Relaxed structures from a DFT study of the aqueous cleavage of the Si-N bond of Si(NH2)3-NHSiH3 (a cluster model of silicon nitride) by HF2⁻; 3 further explicit waters

They can include metastable forms and fragments. Learned potentials proposed many of the starting structures.

The reactants' complex (2 F, 17 H, 4 N, 3 O and 2 Si atoms, charge -1, singlet), relaxed in B3LYP-D4 in a continuum of water:
28
pbc="F F F"
N 0.976 -0.277 0.791
Si -0.708 0.129 0.224
N -1.056 -0.774 -1.165
N -1.68 -0.383 1.535
N -0.735 1.798 -0.108
Si -1.582 3.068 0.703
F 2.636 0.341 -1.188
F 1.351 -2.913 0.752
O 1.241 2.176 -2.333
O -1.102 -3.312 1.574
O 2.506 -2.309 -1.575
H 1.126 -1.323 0.878
H 1.685 0.045 0.07
H -0.947 -1.786 -1.186
H -0.948 -0.365 -2.09
H -1.425 -0.111 2.485
H -2.694 -0.347 1.426
H -0.127 2.092 -0.889
H -1.3 4.332 -0.02
H -3.05 2.833 0.718
H -1.155 3.221 2.12
H 1.222 0.157 1.687
H 0.856 1.793 -3.134
H 1.804 1.446 -1.938
H -1.396 -2.378 1.619
H -0.161 -3.237 1.261
H 2.584 -1.327 -1.49
H 2.079 -2.589 -0.727

The products' complex (2 F, 17 H, 4 N, 3 O and 2 Si atoms, charge -1, singlet), relaxed in B3LYP-D4 in a continuum of water:
28
pbc="F F F"
N -2.723 1.12 -0.5
Si -1.21 0.517 -1.156
N 0.274 1.204 -0.509
N -1.104 -0.752 -2.377
N 0.926 -1.294 2.01
Si 1.249 -0.098 3.224
F -1.243 1.74 -2.395
F -1.181 -0.715 0.099
O 1.59 -1.367 -2.557
O -1.22 2.69 1.413
O 2.911 -1.324 -0.079
H 0.917 0.567 -0.047
H -3.293 0.468 0.034
H 0.799 1.804 -1.142
H -0.481 2.294 0.886
H -1.5 -1.655 -2.117
H -1.428 -0.502 -3.31
H 0.897 -2.262 2.338
H 1.585 1.181 2.555
H 0.122 0.166 4.163
H 2.409 -0.568 4.021
H 0.607 -1.15 -2.513
H 1.634 -2.247 -2.958
H -3.313 1.673 -1.119
H -1.975 2.295 0.915
H 0.117 -1.129 1.397
H 2.234 -1.314 0.641
H 2.399 -1.343 -0.919

An intermediate (2 F, 17 H, 4 N, 3 O and 2 Si atoms, charge -1, singlet), relaxed in B3LYP-D4 in a continuum of water:
28
pbc="F F F"
N -2.323 0.489 0.086
Si -0.832 -0.279 -0.419
N 0.205 -0.998 0.805
N 0.122 1.447 -0.073
N -0.288 -0.251 -2.075
Si -0.617 -1.447 -3.27
F -1.635 -1.788 -0.707
F 0.553 1.441 2.659
O 3.08 1.124 2.021
O 2.836 -0.888 -0.008
O -2.006 0.876 2.931
H -3.179 -0.013 -0.143
H -2.459 1.479 -0.116
H 3.06 0.435 1.323
H -0.075 -1.929 1.109
H 1.079 1.428 -0.437
H 0.211 1.622 0.95
H 0.283 0.529 -2.394
H -2.064 -1.618 -3.569
H -0.077 -2.794 -2.942
H 0.045 -1 -4.527
H 0.378 -0.42 1.631
H 2.127 1.241 2.282
H -0.331 2.26 -0.498
H 1.872 -1.025 0.244
H 3.283 -1.709 0.247
H -2.206 0.688 1.982
H -1.039 1.1 2.909

An intermediate (2 F, 17 H, 4 N, 3 O and 2 Si atoms, charge -1, singlet), relaxed in B3LYP-D4 in a continuum of water:
28
pbc="F F F"
N -1.396 -1.37 1.306
Si -0.404 0.071 1.404
N 1.319 -0.138 1.108
N -1.03 1.67 1.552
N -0.566 0.288 -0.668
Si -2.117 0.383 -1.535
F -0.214 -0.076 3.103
F 1.217 -1.548 -1.632
O 2.436 2.126 0.017
O 2.6 0.565 -2.378
O 0.212 -3.363 -0.007
H -0.026 1.14 -0.861
H -1.752 -1.703 2.2
H -2.143 -1.434 0.619
H 1.565 -0.729 0.31
H -1.253 2.051 2.466
H -1.404 2.238 0.8
H 0.026 -0.473 -1.083
H -2.868 -0.862 -1.263
H -2.862 1.56 -1.037
H -1.87 0.514 -2.989
H 1.839 -0.464 1.922
H 2.015 1.346 0.496
H 1.741 2.801 -0.014
H 2.549 1.153 -1.595
H 2.096 -0.248 -2.109
H 0.635 -2.749 -0.662
H -0.347 -2.747 0.529

An intermediate (2 F, 17 H, 4 N, 3 O and 2 Si atoms, charge -1, singlet), relaxed in B3LYP-D4 in a continuum of water:
28
pbc="F F F"
N -1.556 1.85 -0.813
Si 0.046 1.495 -0.316
N 1.184 2.457 0.533
N -0.639 0.816 1.4
N 0.639 -0.226 -0.643
Si 1.84 -0.509 -1.93
F -1.353 -2.005 -0.979
F 0.675 2.013 -1.834
O -2.896 -1.048 0.832
O 1.376 -1.156 1.719
O 0.113 -3.344 0.832
H -2.383 1.736 -0.237
H -1.755 2.291 -1.704
H 1.223 2.562 1.541
H 1.827 3.076 0.05
H -0.904 1.565 2.046
H 0.093 0.234 1.851
H -1.469 0.208 1.284
H 2.279 -1.918 -1.782
H 2.999 0.383 -1.733
H 1.227 -0.333 -3.262
H 0.64 -2.576 1.202
H -3.605 -0.557 0.391
H -2.341 -1.432 0.089
H 1.04 -0.623 0.304
H 2.337 -1.175 1.84
H -0.454 -2.92 0.143
H -0.186 -0.865 -0.823
